Relaxed structures from a DFT study of these cases:
- W on In's site with added H near the interface of amorphous HfO2 on amorphous In3GaZn2O8
- W on In's site near the interface of amorphous HfO2 on amorphous In3GaZn2O8

They can include metastable forms and reference structures, such as a clean host or a free molecule. Learned potentials proposed many of the starting structures, and made any amorphous part.

A periodic cell (Ga10HHf40In29O160WZn20, charge +4), relaxed in r2SCAN:
261
Lattice="11 0 0 0 11 0 0 0 26.6804" pbc="T T T"
O 4.361 5.753 0.332
In 1.748 9.268 0.275
O 5.088 0.036 0.54
O 3.496 8.27 0.745
Ga 0.847 4.102 0.764
O 10.542 5.424 0.934
In 9.644 1.848 0.95
Zn 5.056 1.91 1.068
O 0.433 7.801 1.148
O 7.007 5.321 1.43
Zn 6.929 7.416 1.423
O 7.442 9.649 1.474
O 8.879 7.353 1.593
In 9.633 9.402 1.799
O 0.585 2.634 1.928
O 0.72 10.222 1.932
In 1.887 0.969 1.983
O 1.955 5.042 2.042
In 4.876 9.511 1.96
In 3.679 6.512 2.121
Zn 7.227 0.442 2.176
In 8.893 5.282 2.318
O 3.565 2.185 2.4
Zn 5.924 4.124 2.432
Ga 0.752 6.466 2.421
O 9.247 0.418 2.475
O 6.395 2.27 2.518
O 9.139 3.219 2.769
O 5.416 7.618 2.785
O 3.156 10.434 2.956
Zn 3.023 3.802 3.305
O 2.142 7.33 3.332
O 4.607 5.013 3.485
O 5.828 10.713 3.526
O 10.545 5.884 3.693
In 1.577 9.25 3.702
Zn 4.316 0.908 3.757
Zn 7.753 2.393 3.918
In 10.985 3.447 3.949
O 10.294 9.082 3.917
O 0.691 1.32 4.238
O 7.928 5.637 4.234
In 9.998 0.128 4.491
In 5.826 6.545 4.632
In 9.293 7.37 4.701
O 8.063 0.671 4.926
O 1.885 3.799 4.891
O 7.326 8.044 5.012
In 6.685 9.927 5.262
O 3.576 1.427 5.43
O 7.078 3.069 5.644
O 9.825 3.685 5.667
O 3.904 6.847 5.713
Ga 8.119 4.624 5.805
O 1.91 9.235 5.777
In 1.596 1.416 6.127
In 2.678 5.203 6.201
O 6.309 5.402 6.322
O 4.785 9.719 6.348
O 10.783 0.076 6.526
Ga 3.431 8.439 6.455
O 10.016 7.942 6.596
Ga 4.309 0.455 6.795
Zn 5.491 3.581 6.849
In 7.67 1.432 6.885
Zn 0.391 9.239 6.975
O 7.486 10.369 7.162
O 5.606 1.593 7.417
O 8.803 5.38 7.451
O 1.074 5.476 7.478
O 3.819 4.217 7.619
In 10.551 3.99 7.673
O 2.796 0.416 7.847
O 0.87 2.308 7.911
Ga 9.267 7.087 7.982
O 9.073 2.324 8.084
Zn 6.648 5.964 8.073
O 2.998 8.058 8.284
In 10.371 0.607 8.505
Zn 1.492 6.87 8.68
O 7.617 7.543 8.792
O 6.378 4.093 8.874
O 0.647 9.655 8.991
In 7.104 9.696 9.034
Zn 2.215 1.954 9.257
H 4.548 7.098 9.256
In 2.845 9.898 9.324
Zn 5.473 1.312 9.384
O 10.61 7.073 9.352
O 5.228 6.455 9.547
In 4.416 4.426 9.621
O 9.105 10.066 9.611
O 5.074 10.364 9.618
O 7.316 1.127 9.774
In 8.022 3.259 9.768
O 9.969 4.272 9.807
O 4.021 2.406 9.899
Ga 10.41 8.851 10.272
O 10.435 1.254 10.452
O 2.731 6.192 10.596
O 2.411 0.341 10.749
Ga 9.741 5.902 10.784
In 6.844 7.039 10.937
O 1.607 2.875 11.077
O 7.884 5.296 11.218
O 9.139 7.641 11.226
O 6.819 9.078 11.223
In 8.616 0.531 11.297
O 3.841 8.9 11.286
O 1.298 8.178 11.492
In 10.55 3.03 11.63
Ga 5.316 10.135 11.572
Zn 0.763 0.409 11.672
O 8.478 2.682 11.799
In 3.574 1.821 11.919
W 2.887 7.494 11.898
O 4.037 4.068 11.958
O 10.456 9.853 11.99
In 1.982 4.605 12.058
O 10.87 5.237 12.127
O 5.454 0.905 12.244
O 4.873 6.822 12.513
Zn 7.963 4.205 12.932
In 8.698 8.729 12.937
O 10.804 1.389 13.112
O 8.036 10.75 13.121
Ga 4.879 5.089 13.244
O 2.322 6.295 13.3
O 5.214 9.81 13.538
O 2.571 0.93 13.563
In 0.656 9.141 13.574
O 6.303 4.145 13.811
O 1.142 3.835 13.879
O 7.478 7.417 13.9
O 10.402 7.559 13.9
O 2.669 8.569 13.856
Zn 5.687 7.983 14.02
Hf 6.271 0.441 14.285
O 9.277 4.424 14.34
Hf 10.914 5.626 14.295
Zn 3.448 10.338 14.399
Zn 9.628 0.63 14.625
Hf 1.132 2.028 14.64
O 4.204 5.251 14.983
O 5.13 1.939 15.136
O 0.262 10.402 15.173
Hf 3.05 6.929 15.285
O 7.937 0.393 15.5
Zn 8.176 6.746 15.565
O 10.399 2.19 15.668
O 1.399 5.815 15.732
O 4.763 7.938 15.711
Hf 5.739 3.906 15.83
O 5.527 10.643 16.023
O 9.915 5.946 16.142
O 2.366 2.308 16.213
O 2.835 10.66 16.229
O 7.463 2.849 16.355
Hf 9.289 3.81 16.395
O 6.806 5.516 16.38
Hf 4.183 1.137 16.848
O 2.147 7.922 16.899
Hf 1.134 9.713 16.939
O 7.609 8.008 17.011
Hf 5.758 8.94 17.208
O 4.474 3.437 17.335
Hf 7.806 1.012 17.394
O 0.129 4.108 17.497
O 10.645 8.25 17.47
Hf 0.525 6.371 17.562
O 9.546 10.744 17.7
Hf 2.042 3.347 17.893
O 8.653 4.718 18.11
O 5.883 1.308 18.213
O 9.231 2.166 18.254
Hf 7.082 6.025 18.347
Hf 8.953 8.876 18.421
O 5.289 7.443 18.466
O 4.465 9.968 18.513
O 7.189 10.126 18.469
O 2.135 5.252 18.622
O 1.242 10.722 18.619
O 3.308 1.848 18.67
O 0.863 2.225 19.142
Hf 10.443 0.648 19.335
O 5.987 4.771 19.264
Hf 5.187 2.999 19.438
Hf 10.07 3.767 19.428
O 10.69 5.936 19.449
O 8.312 7.23 19.496
Hf 3.751 8.26 19.613
O 1.63 7.848 19.758
O 9.989 9.545 20.05
Hf 5.913 10.827 20.053
Hf 2.466 0.761 20.195
O 6.809 2.349 20.432
O 8.652 4.574 20.646
Hf 1.562 5.869 20.603
O 3.693 6.545 20.646
O 4.492 1.097 20.743
O 9.772 2.066 20.731
O 2.731 9.835 20.859
O 0.456 4.099 21.036
O 5.091 9.121 20.96
O 0.586 0.279 21.081
O 4.324 3.721 21.144
Hf 9.31 6.386 21.154
Hf 0.715 9.138 21.235
O 7.363 10.671 21.352
O 2.276 2.03 21.774
O 0.14 7.053 21.815
Hf 7.519 3.439 21.92
Hf 0.276 2.247 22.14
O 8.045 7.646 22.084
Hf 4.439 5.526 22.258
O 6.459 5.185 22.379
O 2.275 5.682 22.503
Hf 4.155 2.209 22.693
Hf 3.897 9.21 22.709
Hf 8.234 9.555 22.673
O 10.244 9.418 22.825
O 1.972 8.603 22.866
O 8.933 5.417 23.045
O 4.196 0.113 23.16
O 6.22 2.372 23.214
O 8.927 2.658 23.256
O 4.811 7.412 23.275
O 4.05 4.09 23.636
O 0.595 0.737 23.748
O 0.457 3.326 23.849
Hf 7.308 6.592 23.798
Hf 1.38 6.875 23.833
O 7.312 8.657 24.269
O 8.635 10.951 24.259
O 3.237 1.907 24.613
Hf 9.723 4.267 24.567
Hf 7.539 1.73 24.678
Hf 10.53 10.28 24.716
O 6.152 0.216 24.933
O 10.97 5.939 24.926
O 3.777 9.245 24.888
O 5.789 5.828 24.99
O 2.833 6.319 25.045
Hf 4.148 0.18 25.306
Hf 1.18 1.935 25.293
O 0.608 8.528 25.262
O 8.051 3.527 25.487
O 8.462 6.235 25.478
Hf 3.864 4.321 25.612
Hf 4.516 7.394 25.603
Hf 7.305 9.902 26.072
O 10.867 0.59 26.232
O 10.603 3.155 26.212
O 9.311 9.167 26.223
O 5.321 3.167 26.344
O 2.18 3.539 26.318
Zn 6.772 4.708 26.302
Hf 10.07 7.144 26.361
O 2.4 0.334 26.532
O 6.061 8.31 26.563
O 7.935 0.98 26.659

A periodic cell (Ga10HHf40In29O160WZn20, charge +3, net moment 1 μB), relaxed in r2SCAN:
261
Lattice="11 0 0 0 11 0 0 0 26.6804" pbc="T T T"
O 4.376 5.764 0.332
In 1.761 9.274 0.279
O 5.096 0.037 0.546
O 3.509 8.278 0.749
Ga 0.858 4.107 0.771
O 10.554 5.428 0.94
In 9.654 1.852 0.962
Zn 5.08 1.907 1.081
O 0.449 7.804 1.152
O 7.027 5.33 1.434
Zn 6.946 7.426 1.426
O 7.457 9.659 1.48
O 8.894 7.36 1.592
In 9.649 9.405 1.811
O 0.606 2.637 1.937
O 0.737 10.223 1.936
In 1.901 0.969 2.005
O 1.974 5.053 2.036
In 4.888 9.518 1.972
In 3.695 6.518 2.122
Zn 7.252 0.442 2.213
In 8.911 5.288 2.33
O 3.587 2.179 2.413
Zn 5.949 4.122 2.428
Ga 0.769 6.471 2.428
O 9.271 0.418 2.489
O 6.425 2.272 2.526
O 9.157 3.221 2.763
O 5.429 7.622 2.781
O 3.166 10.428 2.983
Zn 3.046 3.807 3.304
O 2.16 7.338 3.337
O 4.63 5.016 3.47
O 5.843 10.717 3.536
O 10.561 5.896 3.699
In 1.578 9.251 3.721
Zn 4.33 0.906 3.782
Zn 7.778 2.418 3.942
O 10.319 9.084 3.926
In 0.004 3.433 3.96
O 0.722 1.302 4.248
O 7.947 5.625 4.24
In 10.017 0.125 4.519
In 5.865 6.536 4.618
In 9.318 7.365 4.727
O 8.084 0.684 4.934
O 1.9 3.825 4.869
O 7.351 8.059 4.951
In 6.72 9.934 5.272
O 3.586 1.412 5.45
O 7.086 3.078 5.66
O 9.831 3.646 5.658
O 3.94 6.838 5.699
Ga 8.129 4.632 5.836
O 1.917 9.188 5.81
In 1.614 1.381 6.156
In 2.688 5.203 6.21
O 6.342 5.433 6.33
O 4.808 9.729 6.323
Ga 3.483 8.445 6.382
O 10.821 0.05 6.542
O 9.994 7.966 6.611
Ga 4.335 0.458 6.826
In 7.679 1.437 6.904
Zn 5.524 3.595 6.903
Zn 0.405 9.197 7.037
O 7.493 10.374 7.171
O 5.625 1.592 7.439
O 8.868 5.381 7.418
O 1.088 5.487 7.481
O 3.829 4.222 7.605
In 10.558 3.991 7.673
O 2.817 0.391 7.858
O 0.891 2.311 7.911
Ga 9.245 7.09 7.997
O 9.093 2.318 8.091
Zn 6.475 6.065 8.084
O 3.138 8.014 8.296
In 10.388 0.599 8.517
H 3.913 7.514 8.695
O 6.387 4.071 8.838
O 7.601 7.562 8.77
Zn 1.473 6.601 8.955
O 0.751 9.606 9.001
In 7.164 9.705 9.07
Zn 2.227 2.001 9.281
O 10.583 7.052 9.347
Zn 5.5 1.357 9.425
In 2.881 9.935 9.392
O 5.139 6.495 9.49
In 4.419 4.52 9.63
O 9.196 10.046 9.571
O 5.095 10.395 9.619
O 7.349 1.083 9.784
In 8.022 3.276 9.763
O 9.954 4.297 9.806
O 4.041 2.472 9.896
Ga 10.502 8.83 10.329
O 10.474 1.286 10.446
O 2.571 6.201 10.561
O 2.409 0.415 10.76
Ga 9.68 5.935 10.799
In 6.629 6.99 10.891
O 1.603 2.927 11.07
O 7.853 5.345 11.232
O 9.191 7.683 11.232
O 6.814 9.048 11.235
In 8.681 0.54 11.316
O 3.839 8.973 11.305
O 1.208 8.294 11.548
In 10.551 3.071 11.62
Ga 5.341 10.165 11.576
Zn 0.772 0.439 11.708
O 8.478 2.703 11.787
In 3.578 1.89 11.925
W 2.883 7.58 11.946
O 4.013 4.087 11.997
In 1.965 4.681 12.018
O 10.345 9.961 12.006
O 10.818 5.249 12.138
O 5.438 0.935 12.247
O 4.937 6.816 12.498
Zn 7.961 4.235 12.923
In 8.597 8.745 12.878
O 10.789 1.434 13.127
O 7.949 10.777 13.098
Ga 4.882 5.103 13.25
O 2.284 6.322 13.311
In 0.584 9.131 13.524
O 2.561 0.985 13.561
O 5.194 9.841 13.557
O 6.305 4.146 13.819
O 1.144 3.875 13.864
O 10.342 7.558 13.934
O 2.627 8.604 13.872
O 7.454 7.48 13.969
Zn 5.65 7.997 14.016
Hf 6.269 0.457 14.277
Hf 10.904 5.651 14.289
O 9.259 4.45 14.357
Zn 3.4 10.372 14.367
Hf 1.134 2.086 14.627
Zn 9.658 0.641 14.652
O 4.213 5.285 14.99
O 5.122 1.96 15.144
O 0.252 10.392 15.168
Hf 3.027 6.948 15.264
O 7.957 0.416 15.489
Zn 8.204 6.78 15.572
O 10.41 2.221 15.685
O 1.397 5.821 15.746
O 4.739 7.965 15.72
Hf 5.741 3.928 15.827
O 5.567 10.678 16.058
O 2.368 2.334 16.215
O 9.918 5.954 16.17
O 2.846 10.679 16.229
O 7.458 2.861 16.369
Hf 9.284 3.828 16.396
O 6.824 5.525 16.388
Hf 4.189 1.154 16.842
O 2.135 7.935 16.901
Hf 1.136 9.727 16.918
O 7.601 8.014 17.039
Hf 5.75 8.947 17.202
O 4.482 3.456 17.346
Hf 7.799 1.015 17.386
O 0.126 4.118 17.517
O 10.642 8.263 17.484
Hf 0.525 6.387 17.561
O 9.542 10.748 17.702
Hf 2.04 3.359 17.894
O 8.652 4.718 18.131
O 5.881 1.322 18.23
O 9.224 2.162 18.268
Hf 7.086 6.035 18.348
Hf 8.95 8.885 18.428
O 5.287 7.451 18.476
O 4.466 9.974 18.524
O 7.19 10.139 18.484
O 2.138 5.26 18.637
O 1.237 10.728 18.615
O 3.307 1.864 18.673
O 0.862 2.231 19.149
Hf 10.441 0.653 19.332
O 5.992 4.785 19.282
Hf 5.188 3.013 19.434
Hf 10.07 3.769 19.43
O 10.694 5.944 19.464
O 8.318 7.234 19.506
Hf 3.755 8.269 19.614
O 1.632 7.855 19.772
O 9.984 9.555 20.064
Hf 5.915 10.84 20.052
Hf 2.464 0.77 20.189
O 6.805 2.356 20.443
Hf 1.565 5.874 20.606
O 4.489 1.107 20.747
O 9.773 2.069 20.741
O 8.663 4.577 20.665
O 3.697 6.556 20.657
O 2.732 9.846 20.865
O 0.46 4.102 21.046
O 5.093 9.129 20.966
O 0.588 0.286 21.083
O 4.326 3.73 21.151
Hf 9.319 6.392 21.154
Hf 0.719 9.147 21.236
O 7.354 10.68 21.368
O 2.28 2.035 21.778
O 0.145 7.06 21.829
Hf 7.52 3.443 21.923
Hf 0.281 2.253 22.139
O 8.053 7.654 22.09
Hf 4.445 5.532 22.26
O 6.466 5.193 22.386
O 2.281 5.685 22.51
Hf 4.159 2.215 22.692
Hf 3.903 9.218 22.708
Hf 8.241 9.563 22.675
O 10.252 9.426 22.833
O 1.979 8.611 22.871
O 8.944 5.43 23.058
O 4.206 0.119 23.166
O 6.224 2.379 23.226
O 8.931 2.666 23.264
O 4.816 7.421 23.282
O 4.058 4.096 23.643
O 0.605 0.741 23.756
Hf 7.32 6.601 23.802
Hf 1.387 6.882 23.834
O 0.461 3.329 23.856
O 7.324 8.666 24.275
O 8.643 10.959 24.264
O 3.244 1.912 24.617
Hf 9.732 4.273 24.572
Hf 7.548 1.738 24.683
Hf 10.538 10.286 24.721
O 6.161 0.224 24.942
O 10.98 5.944 24.933
O 3.783 9.254 24.894
O 5.8 5.835 24.992
O 2.842 6.329 25.049
Hf 4.156 0.187 25.311
Hf 1.188 1.94 25.299
O 0.618 8.535 25.268
O 8.06 3.535 25.495
O 8.471 6.245 25.488
Hf 3.874 4.329 25.618
Hf 4.527 7.403 25.603
Hf 7.317 9.913 26.08
O 10.876 0.596 26.239
O 10.613 3.16 26.221
O 9.322 9.174 26.229
O 2.189 3.548 26.319
Zn 6.784 4.721 26.306
O 5.328 3.176 26.36
Hf 10.081 7.151 26.369
O 2.411 0.342 26.542
O 6.074 8.318 26.566
O 7.949 0.987 26.662

A periodic cell (Ga10HHf40In29O160WZn20, charge +3, net moment 1 μB), relaxed in r2SCAN:
261
Lattice="11 0 0 0 11 0 0 0 26.6804" pbc="T T T"
O 4.334 5.74 0.337
In 1.727 9.258 0.252
O 5.058 0.026 0.533
Ga 0.84 4.086 0.749
O 3.466 8.262 0.747
In 9.636 1.837 0.946
O 10.523 5.402 0.925
Zn 5.003 1.903 1.053
O 0.421 7.788 1.146
O 6.978 5.317 1.413
Zn 6.906 7.401 1.393
O 7.426 9.621 1.45
O 8.86 7.336 1.581
In 9.585 9.402 1.791
O 0.555 2.621 1.911
O 0.672 10.229 1.884
In 1.859 0.963 1.992
O 1.931 5.032 2.026
In 4.839 9.511 1.961
Zn 7.181 0.447 2.074
In 3.641 6.502 2.115
In 8.859 5.266 2.3
O 3.535 2.173 2.391
Zn 5.889 4.118 2.407
Ga 0.713 6.441 2.41
O 9.2 0.427 2.487
O 6.369 2.273 2.474
O 9.1 3.205 2.748
O 5.389 7.61 2.748
O 3.119 10.426 2.974
Zn 2.984 3.782 3.302
O 2.096 7.309 3.344
O 4.571 4.991 3.474
O 5.823 10.731 3.475
In 1.484 9.239 3.625
O 10.501 5.874 3.684
Zn 4.3 0.901 3.763
Zn 7.726 2.303 3.877
In 10.928 3.436 3.932
O 10.23 9.088 3.891
O 0.707 1.318 4.22
O 7.876 5.637 4.206
In 9.98 0.151 4.495
In 5.802 6.551 4.585
In 9.238 7.367 4.681
O 1.805 3.832 4.856
O 8.046 0.663 5.002
O 7.271 8.048 5.026
In 6.691 9.961 5.239
O 3.64 1.633 5.415
O 6.991 3.02 5.557
O 3.882 6.922 5.591
O 9.756 3.677 5.653
Ga 8.047 4.572 5.744
O 1.787 9.283 5.69
In 1.586 1.516 6.129
In 2.534 5.357 6.076
O 4.716 9.851 6.134
O 6.204 5.315 6.246
Ga 3.395 8.57 6.164
Zn 5.21 3.463 6.359
O 10.714 0.175 6.513
O 9.888 7.996 6.576
Ga 4.283 0.535 6.763
Zn 0.269 9.302 6.907
In 7.583 1.465 6.967
O 7.27 10.409 7.241
O 3.751 4.233 7.338
O 5.519 1.708 7.447
O 8.682 5.389 7.407
O 0.96 5.577 7.395
In 10.482 4.031 7.668
O 2.741 0.432 7.751
O 0.827 2.365 7.944
Zn 6.628 5.965 7.916
Ga 9.2 7.083 7.959
O 3.042 8.191 8.004
O 8.977 2.443 8.119
In 10.301 0.713 8.506
H 3.813 7.789 8.456
O 7.489 7.499 8.765
Zn 1.434 6.627 8.916
O 0.479 9.79 8.867
In 6.96 9.582 9.077
O 10.519 7.117 9.309
In 2.642 9.967 9.282
Zn 5.314 1.277 9.396
Zn 2.08 2.018 9.384
In 4.176 4.466 9.354
O 6.227 4.809 9.432
O 8.943 10.156 9.65
O 4.938 10.343 9.707
O 7.155 1.478 9.759
In 7.893 3.51 9.849
O 9.939 4.356 9.804
O 3.939 2.49 9.896
O 4.714 7.232 10.011
O 2.671 5.657 10.2
Ga 10.324 8.933 10.173
O 1.989 8.1 10.383
O 10.36 1.236 10.503
O 2.368 0.423 10.718
Ga 9.76 5.986 10.836
In 6.738 6.901 10.875
In 8.412 0.679 11.208
O 1.543 2.889 11.179
O 9.125 7.74 11.169
O 6.733 9.012 11.232
W 3.417 7.445 11.313
O 8.014 5.362 11.361
In 10.512 3.051 11.622
Zn 0.74 0.413 11.725
Ga 5.316 10.142 11.658
O 8.454 2.755 11.839
O 10.867 9.63 11.915
In 3.599 1.864 11.959
In 1.979 4.716 12.014
O 3.742 9.091 11.953
O 10.876 5.293 12.173
O 5.492 0.905 12.264
O 3.921 3.959 12.256
O 5.173 6.704 12.47
O 2.574 6.641 12.758
In 8.756 8.751 12.906
Zn 7.992 4.268 13.012
O 8.085 10.742 13.007
O 10.889 1.441 13.171
Ga 4.859 5.068 13.325
O 2.623 0.933 13.602
In 0.82 8.982 13.629
O 5.347 9.864 13.735
O 6.327 4.146 13.858
O 10.403 7.538 13.876
O 1.249 4.032 13.961
O 7.592 7.469 13.964
Zn 5.781 7.965 13.965
Hf 6.421 0.477 14.306
O 9.312 4.398 14.407
Hf 10.909 5.649 14.355
Zn 3.517 10.366 14.41
Hf 1.259 2.176 14.609
Zn 9.888 0.596 14.722
O 2.517 8.621 14.688
O 5.188 1.929 15.135
O 4.25 5.326 15.076
O 0.374 10.311 15.217
O 8.146 0.406 15.417
Zn 8.22 6.734 15.588
O 10.574 2.234 15.707
O 1.422 6.117 15.73
Hf 3.255 7.027 15.676
O 5.012 8.01 15.731
Hf 5.817 3.898 15.84
O 2.461 2.361 16.221
O 9.936 5.901 16.221
O 5.893 10.79 16.222
O 7.502 2.788 16.35
O 3.069 10.722 16.306
Hf 9.326 3.745 16.43
O 6.88 5.49 16.421
Hf 4.351 1.179 16.902
Hf 1.421 9.646 16.878
O 7.717 7.979 17.053
Hf 7.826 0.897 17.35
Hf 5.897 8.963 17.278
O 4.598 3.409 17.377
O 2.616 7.932 17.414
O 0.175 4.092 17.534
O 10.851 8.219 17.46
Hf 0.532 6.277 17.636
O 9.554 10.69 17.674
Hf 2.085 3.293 17.926
O 9.267 2.099 18.224
O 8.675 4.643 18.155
O 5.979 1.299 18.336
Hf 7.125 6.014 18.383
Hf 9.097 8.816 18.383
O 5.373 7.418 18.475
O 4.548 9.953 18.548
O 1.305 10.68 18.538
O 2.167 5.218 18.631
O 7.287 10.062 18.558
O 3.376 1.842 18.698
O 0.909 2.158 19.132
Hf 10.495 0.589 19.283
O 6.018 4.799 19.337
Hf 5.261 3 19.487
Hf 10.068 3.693 19.45
O 10.696 5.878 19.499
O 8.391 7.201 19.508
Hf 3.688 8.197 19.486
O 1.568 7.773 19.848
O 10.039 9.522 20.036
Hf 5.937 10.759 20.083
Hf 2.521 0.712 20.175
O 6.85 2.423 20.53
Hf 1.568 5.817 20.637
O 3.682 6.531 20.622
O 9.823 1.981 20.71
O 8.699 4.524 20.69
O 4.538 1.07 20.769
O 2.755 9.766 20.805
O 5.108 9.07 20.947
O 0.643 0.223 21.045
O 0.494 4.024 21.037
O 4.298 3.704 21.149
Hf 9.318 6.348 21.18
Hf 0.733 9.102 21.248
O 7.375 10.682 21.409
O 2.305 1.97 21.764
O 0.126 6.985 21.888
Hf 7.529 3.486 22.012
Hf 0.312 2.18 22.12
O 8.05 7.612 22.102
Hf 4.423 5.51 22.237
O 6.434 5.201 22.392
O 2.286 5.665 22.523
Hf 4.171 2.181 22.691
Hf 3.921 9.168 22.656
Hf 8.235 9.526 22.677
O 10.245 9.397 22.822
O 1.984 8.581 22.863
O 4.205 0.068 23.149
O 8.874 5.349 23.07
O 6.217 2.377 23.268
O 8.938 2.609 23.286
O 4.81 7.381 23.285
O 4.046 4.071 23.631
O 0.61 0.694 23.738
O 0.466 3.283 23.832
Hf 7.274 6.582 23.814
Hf 1.36 6.866 23.835
O 7.288 8.642 24.264
O 8.626 10.916 24.272
O 3.235 1.87 24.596
Hf 9.741 4.216 24.565
Hf 7.537 1.704 24.691
Hf 10.524 10.258 24.709
O 6.145 0.192 24.936
O 10.946 5.913 24.917
O 3.755 9.213 24.881
O 5.765 5.8 25.003
O 2.809 6.294 25.052
Hf 4.136 0.14 25.288
Hf 1.187 1.905 25.285
O 0.595 8.501 25.251
O 8.062 3.502 25.505
O 8.431 6.251 25.489
Hf 3.858 4.312 25.602
Hf 4.486 7.375 25.6
Hf 7.295 9.866 26.049
O 10.847 0.579 26.214
O 10.61 3.133 26.2
O 9.305 9.146 26.215
O 5.31 3.155 26.335
O 2.179 3.511 26.311
Zn 6.766 4.678 26.294
Hf 10.05 7.124 26.359
O 2.383 0.316 26.517
O 6.037 8.293 26.539
O 7.921 0.955 26.672
